Relaxed point defects in AlV3O9 (C2/c)

Each is one defect in a periodic cell, named by the atoms that it adds and removes. Nearby atoms may have rearranged, and its site needn't be the most stable one. Unless it was free, the lattice is the bulk crystal's, which may come from another functional.

Si in place of one V atom (Al6O54SiV17, charge +1, atomic moments summing to 1.7 μB), loosely relaxed in r2SCAN:
78
Lattice="-5.7651 0 7.972 -8.0694 0 -7.9786 -6.9172 -10.2804 -0.0033" pbc="T T T"
O -15.016 -10.267 -7.866
O -10.025 -2.585 -7.293
Si -14.325 -9.579 -6.552
V -9.519 -3.508 -6.003
O -10.867 -4.531 -5.531
V -11.623 -6.134 -5.436
O -13.274 -5.984 -5.246
O -7.635 -0.234 -5.24
O -9.011 -2.471 -4.783
Al -7.494 -1.67 -4.05
O -10.929 -6.829 -3.976
O -5.986 -0.851 -3.308
O -12.919 -4.286 -3.247
O -14.21 -6.599 -2.779
O -7.302 -3.145 -2.831
O -8.621 -0.845 -2.759
O -8.611 -7.732 -2.702
O -11.048 -9.145 -2.45
V -10.261 -7.56 -2.527
V -10.268 -0.701 -2.54
O -11.024 -2.304 -2.441
V -12.398 -10.179 -2.022
V -12.383 -3.319 -1.984
O -13.744 -9.15 -1.562
O -6.796 -5.684 -1.607
V -7.601 -4.109 -1.499
O -13.699 -2.26 -1.513
V -14.529 -7.565 -1.444
O -9.24 -4.337 -1.282
O -2.31 -0.875 -1.254
O -17.52 -10.026 -1.21
O -16.171 -7.756 -1.238
O -10.612 -6.621 -1.185
O -3.704 -3.175 -1.212
O -4.974 -0.871 -0.762
O -11.866 -4.297 -0.727
Al -17.333 -8.588 0.04
O -13.829 -6.86 0.005
Al -10.355 -5.157 0.004
O -6.919 -3.404 -0.038
Al -3.466 -1.711 -0.016
O -8.843 -6.042 0.715
O -15.805 -9.406 0.763
O -18.53 -9.352 1.208
O -17.048 -7.091 1.21
O -10.104 -3.697 1.192
O -3.238 -0.259 1.198
O -11.502 -5.965 1.277
O -4.599 -2.536 1.254
V -6.247 -2.723 1.435
V -13.151 -6.151 1.466
O -7.064 -8.157 1.585
O -13.941 -4.567 1.565
O -7.033 -1.143 1.557
V -8.337 -7.027 1.98
V -8.369 -0.099 2.02
O -9.732 -7.984 2.436
O -9.729 -1.129 2.437
V -10.497 -9.584 2.524
V -10.48 -2.73 2.512
O -12.146 -9.419 2.725
O -12.129 -2.569 2.685
O -13.483 -7.114 2.794
O -6.578 -3.703 2.755
O -7.825 -6.026 3.231
O -14.76 -9.439 3.298
Al -13.251 -8.581 4.006
Al -6.344 -5.144 3.983
O -9.817 -3.428 3.979
O -2.903 -0.004 3.988
O -11.732 -7.731 4.709
O -7.472 -4.292 5.227
O -12.989 -9.996 5.267
V -9.12 -4.128 5.432
O -9.861 -5.734 5.514
V -11.224 -6.744 5.962
V -6.421 -0.673 6.602
O -10.727 -7.682 7.254

Si in place of one V atom (Al6O54SiV17, atomic moments summing to 0.9 μB), loosely relaxed in r2SCAN:
78
Lattice="-5.7651 0 7.972 -8.0694 0 -7.9786 -6.9172 -10.2804 -0.0033" pbc="T T T"
O -10.009 -2.576 -7.258
V -14.395 -9.528 -6.489
V -9.51 -3.531 -5.984
O -10.862 -4.575 -5.558
V -11.642 -6.156 -5.419
O -13.292 -5.961 -5.273
O -7.804 -0.233 -5.174
O -9.008 -2.584 -4.706
O -17.792 -10.231 -4.013
Al -7.514 -1.706 -3.988
O -10.975 -6.801 -3.911
O -6.004 -0.846 -3.264
O -12.978 -4.319 -3.236
O -14.315 -6.649 -2.875
O -8.599 -7.77 -2.775
O -7.235 -3.185 -2.799
O -8.636 -0.917 -2.685
O -11.042 -9.136 -2.451
V -10.231 -7.565 -2.516
O -11.089 -2.301 -2.521
V -10.29 -0.718 -2.543
V -12.392 -10.177 -2.001
V -12.392 -3.366 -1.996
O -13.744 -9.135 -1.556
O -6.84 -5.751 -1.6
V -14.557 -7.566 -1.487
V -7.566 -4.144 -1.473
O -13.691 -2.295 -1.473
O -2.314 -0.919 -1.309
O -17.576 -10.065 -1.207
O -16.189 -7.775 -1.223
O -9.21 -4.29 -1.237
O -3.714 -3.187 -1.182
O -10.478 -6.649 -1.128
O -11.806 -4.319 -0.755
O -4.944 -0.842 -0.73
O -13.812 -6.802 -0.092
O -6.998 -10.221 0.016
Al -17.351 -8.606 0.026
Al -10.308 -5.153 0.048
O -6.819 -3.47 -0.028
Al -3.434 -1.701 -0.002
O -15.852 -9.459 0.743
O -8.809 -5.986 0.797
O -10.115 -3.68 1.232
O -3.145 -0.223 1.181
O -18.502 -9.397 1.282
O -17.068 -7.145 1.251
O -11.496 -5.969 1.275
O -4.564 -2.497 1.296
V -13.147 -6.159 1.418
V -6.214 -2.717 1.434
O -7.032 -1.152 1.467
O -7.105 -7.951 1.619
O -13.927 -4.578 1.556
Si -8.359 -6.971 1.994
V -8.359 -0.125 1.991
O -9.611 -7.949 2.379
V -10.392 -9.527 2.495
O -9.684 -1.158 2.508
V -10.5 -2.724 2.552
O -12.05 -9.397 2.694
O -13.491 -7.149 2.718
O -12.151 -2.509 2.688
O -6.597 -3.665 2.76
O -14.702 -9.465 3.237
O -7.91 -5.971 3.18
Al -13.203 -8.604 3.948
Al -6.408 -5.146 3.934
O -9.896 -3.464 4.021
O -11.722 -7.728 4.685
O -12.974 -10.06 5.183
O -7.504 -4.289 5.225
V -9.148 -4.143 5.462
O -9.873 -5.752 5.583
V -11.24 -6.785 5.975
V -6.425 -0.714 6.525
O -10.762 -7.734 7.262

Si in place of one V atom (Al6O54SiV17, charge -1), loosely relaxed in r2SCAN:
78
Lattice="-5.7651 0 7.972 -8.0694 0 -7.9786 -6.9172 -10.2804 -0.0033" pbc="T T T"
O -14.971 -10.235 -7.892
O -10.03 -2.591 -7.258
Si -14.294 -9.602 -6.496
V -9.513 -3.528 -5.979
O -10.865 -4.556 -5.52
V -11.628 -6.151 -5.442
O -13.279 -5.983 -5.256
O -7.767 -0.216 -5.242
O -9.018 -2.564 -4.72
Al -7.526 -1.583 -4.102
O -10.933 -6.86 -3.988
O -5.984 -0.845 -3.286
O -12.936 -4.286 -3.247
O -14.214 -6.615 -2.765
O -7.291 -3.109 -2.824
O -8.605 -7.731 -2.706
O -8.633 -0.855 -2.729
V -10.26 -7.57 -2.532
V -10.283 -0.712 -2.535
O -11.041 -9.151 -2.444
O -11.039 -2.316 -2.449
V -12.398 -10.189 -2.01
V -12.393 -3.335 -1.978
O -6.798 -5.652 -1.624
O -13.747 -9.161 -1.545
V -7.601 -4.081 -1.507
O -13.685 -2.257 -1.492
V -14.552 -7.585 -1.444
O -9.244 -4.314 -1.29
O -17.559 -10.044 -1.215
O -16.193 -7.777 -1.232
O -10.623 -6.618 -1.209
O -3.693 -3.171 -1.211
O -2.284 -0.876 -1.231
O -11.86 -4.299 -0.72
O -4.953 -0.866 -0.744
O -13.846 -6.873 0.007
Al -10.344 -5.165 0
O -6.918 -3.388 -0.036
Al -3.442 -1.704 -0.008
Al -17.396 -8.612 0.063
O -8.843 -6.063 0.682
O -15.816 -9.422 0.751
O -18.507 -9.356 1.244
O -17.043 -7.079 1.194
O -10.11 -3.696 1.2
O -3.231 -0.253 1.204
O -11.498 -5.985 1.266
O -4.589 -2.54 1.256
V -6.24 -2.715 1.438
O -7.043 -8.138 1.542
V -13.15 -6.162 1.456
O -7.018 -1.129 1.55
O -13.928 -4.578 1.557
V -8.303 -7.023 1.954
V -8.366 -0.091 2.012
O -9.705 -7.993 2.431
O -9.703 -1.144 2.447
V -10.477 -9.573 2.526
V -10.489 -2.725 2.511
O -12.132 -9.401 2.72
O -12.135 -2.546 2.682
O -13.498 -7.113 2.785
O -6.584 -3.689 2.752
O -7.813 -6.034 3.219
O -14.752 -9.434 3.289
Al -13.24 -8.583 4.007
Al -6.349 -5.159 3.977
O -9.823 -3.425 3.981
O -2.907 -0.013 3.989
O -11.735 -7.694 4.679
O -7.469 -4.293 5.227
O -12.975 -9.996 5.256
V -9.117 -4.121 5.428
O -9.855 -5.718 5.513
V -11.232 -6.73 5.945
V -6.389 -0.649 6.617
O -10.742 -7.661 7.227

Si in place of one V atom (Al6O54SiV17, charge +3), loosely relaxed in r2SCAN:
78
Lattice="-5.7651 0 7.972 -8.0694 0 -7.9786 -6.9172 -10.2804 -0.0033" pbc="T T T"
Si -14.207 -8.911 -7.34
O -10.051 -2.571 -7.275
O -12.939 -9.629 -6.369
V -9.476 -3.497 -6.019
O -14.184 -10.001 -5.862
O -10.752 -4.646 -5.601
V -11.588 -6.19 -5.45
O -13.218 -5.916 -5.257
O -8.934 -2.51 -4.758
Al -14.392 -5.133 -3.982
O -10.962 -6.838 -3.95
Al -7.46 -1.976 -3.794
O -12.952 -4.179 -3.271
O -6.1 -0.832 -3.303
O -14.015 -6.557 -2.772
O -8.61 -0.942 -2.767
O -8.645 -7.779 -2.692
O -7.175 -3.377 -2.696
V -10.258 -0.698 -2.581
V -10.291 -7.575 -2.499
O -11.075 -9.163 -2.449
O -11.059 -2.252 -2.405
V -12.426 -10.198 -2.022
V -12.427 -3.272 -1.974
O -13.737 -9.126 -1.524
V -14.405 -7.502 -1.458
O -13.733 -2.213 -1.47
O -6.891 -5.911 -1.363
O -17.471 -9.972 -1.267
O -16.088 -7.627 -1.337
O -9.299 -4.336 -1.306
V -7.646 -4.254 -1.348
O -3.72 -3.177 -1.281
O -2.362 -0.867 -1.283
O -10.607 -6.633 -1.144
O -11.938 -4.319 -0.759
O -5.017 -0.92 -0.784
O -18.922 -8.066 -0.426
O -6.968 -9.911 -0.275
Al -17.052 -8.526 -0.154
O -13.8 -6.858 0.049
Al -10.442 -5.116 0.003
Al -3.495 -1.735 -0.032
O -7.034 -3.473 0.072
O -15.906 -9.589 0.72
O -8.903 -5.785 0.804
O -10.238 -3.575 1.134
O -17.1 -7.278 1.234
O -4.618 -2.624 1.22
O -3.311 -0.289 1.175
O -6.975 -7.705 1.262
O -11.493 -5.936 1.321
V -13.139 -6.097 1.499
O -13.871 -4.483 1.492
V -6.258 -2.733 1.485
O -6.961 -1.111 1.586
V -8.35 -6.869 1.949
V -8.357 -0.151 2.034
O -9.609 -8.02 2.307
V -10.476 -9.562 2.478
V -10.48 -2.776 2.581
O -12.102 -9.263 2.692
O -9.59 -1.252 2.652
O -6.616 -3.67 2.823
O -12.123 -2.503 2.783
O -13.489 -6.994 2.87
O -14.791 -9.335 3.179
O -7.789 -6.06 3.299
O -9.795 -10.269 3.947
Al -13.291 -8.531 3.949
O -9.899 -3.744 3.943
O -11.775 -7.752 4.86
O -13.111 -10.107 5.009
O -7.533 -4.414 5.29
V -9.179 -4.255 5.467
O -9.996 -5.859 5.85
V -11.322 -6.887 6.184
V -6.497 -0.651 6.431

Si in place of one V atom (Al6O54SiV17, charge +2, atomic moments summing to 0.8 μB), loosely relaxed in r2SCAN:
78
Lattice="-5.7651 0 7.972 -8.0694 0 -7.9786 -6.9172 -10.2804 -0.0033" pbc="T T T"
Si -14.285 -8.846 -7.425
O -10.071 -2.578 -7.31
O -13.454 -9.786 -6.259
V -9.503 -3.514 -6.054
O -10.794 -4.639 -5.62
O -7.588 -0.001 -5.577
V -11.57 -6.207 -5.413
O -13.204 -5.957 -5.209
O -8.936 -2.547 -4.799
Al -14.368 -5.115 -3.966
O -10.906 -6.784 -3.9
Al -7.441 -1.951 -3.885
O -12.962 -4.091 -3.279
O -6.042 -0.878 -3.307
O -7.186 -3.377 -2.767
O -8.578 -0.94 -2.826
O -8.61 -7.809 -2.671
O -13.961 -6.494 -2.699
V -10.22 -0.664 -2.635
O -11.08 -9.142 -2.458
V -10.256 -7.571 -2.462
O -11.037 -2.196 -2.381
V -12.42 -10.205 -2.044
V -12.402 -3.237 -1.964
O -13.764 -9.134 -1.605
O -17.419 -9.866 -1.377
V -14.346 -7.49 -1.427
O -6.833 -5.907 -1.389
V -7.613 -4.244 -1.4
O -13.7 -2.168 -1.409
O -2.394 -0.931 -1.37
O -9.264 -4.34 -1.32
O -3.776 -3.208 -1.285
O -16.028 -7.544 -1.244
O -10.556 -6.642 -1.102
O -11.897 -4.292 -0.772
O -5.032 -0.897 -0.776
O -18.888 -8.083 -0.367
O -7.105 -9.837 -0.306
Al -17.014 -8.51 -0.133
Al -3.506 -1.729 -0.059
Al -10.408 -5.073 0.013
O -6.984 -3.445 -0.002
O -13.66 -6.973 0.102
O -16.011 -9.696 0.73
O -8.873 -5.72 0.855
O -10.154 -3.497 1.124
O -3.292 -0.25 1.112
O -4.619 -2.594 1.226
O -7.027 -7.701 1.278
O -17.057 -7.303 1.289
O -11.456 -5.833 1.363
O -13.93 -4.543 1.433
V -13.094 -6.099 1.523
V -6.261 -2.736 1.463
O -7.003 -1.135 1.61
V -8.374 -6.828 1.992
V -8.389 -0.161 2.066
O -9.653 -7.979 2.313
V -10.469 -9.551 2.433
V -10.463 -2.766 2.582
O -12.1 -9.281 2.682
O -12.118 -2.556 2.726
O -6.622 -3.709 2.767
O -9.6 -1.227 2.771
O -13.414 -6.969 2.919
O -14.803 -9.277 3.132
O -7.767 -6.086 3.362
Al -13.286 -8.553 3.945
O -9.891 -3.769 3.94
O -2.837 -0.019 3.866
O -11.736 -7.816 4.888
O -13.123 -10.158 4.958
O -7.521 -4.363 5.294
V -9.172 -4.261 5.457
O -9.952 -5.907 5.803
V -11.278 -6.908 6.178
V -6.527 -0.656 6.399
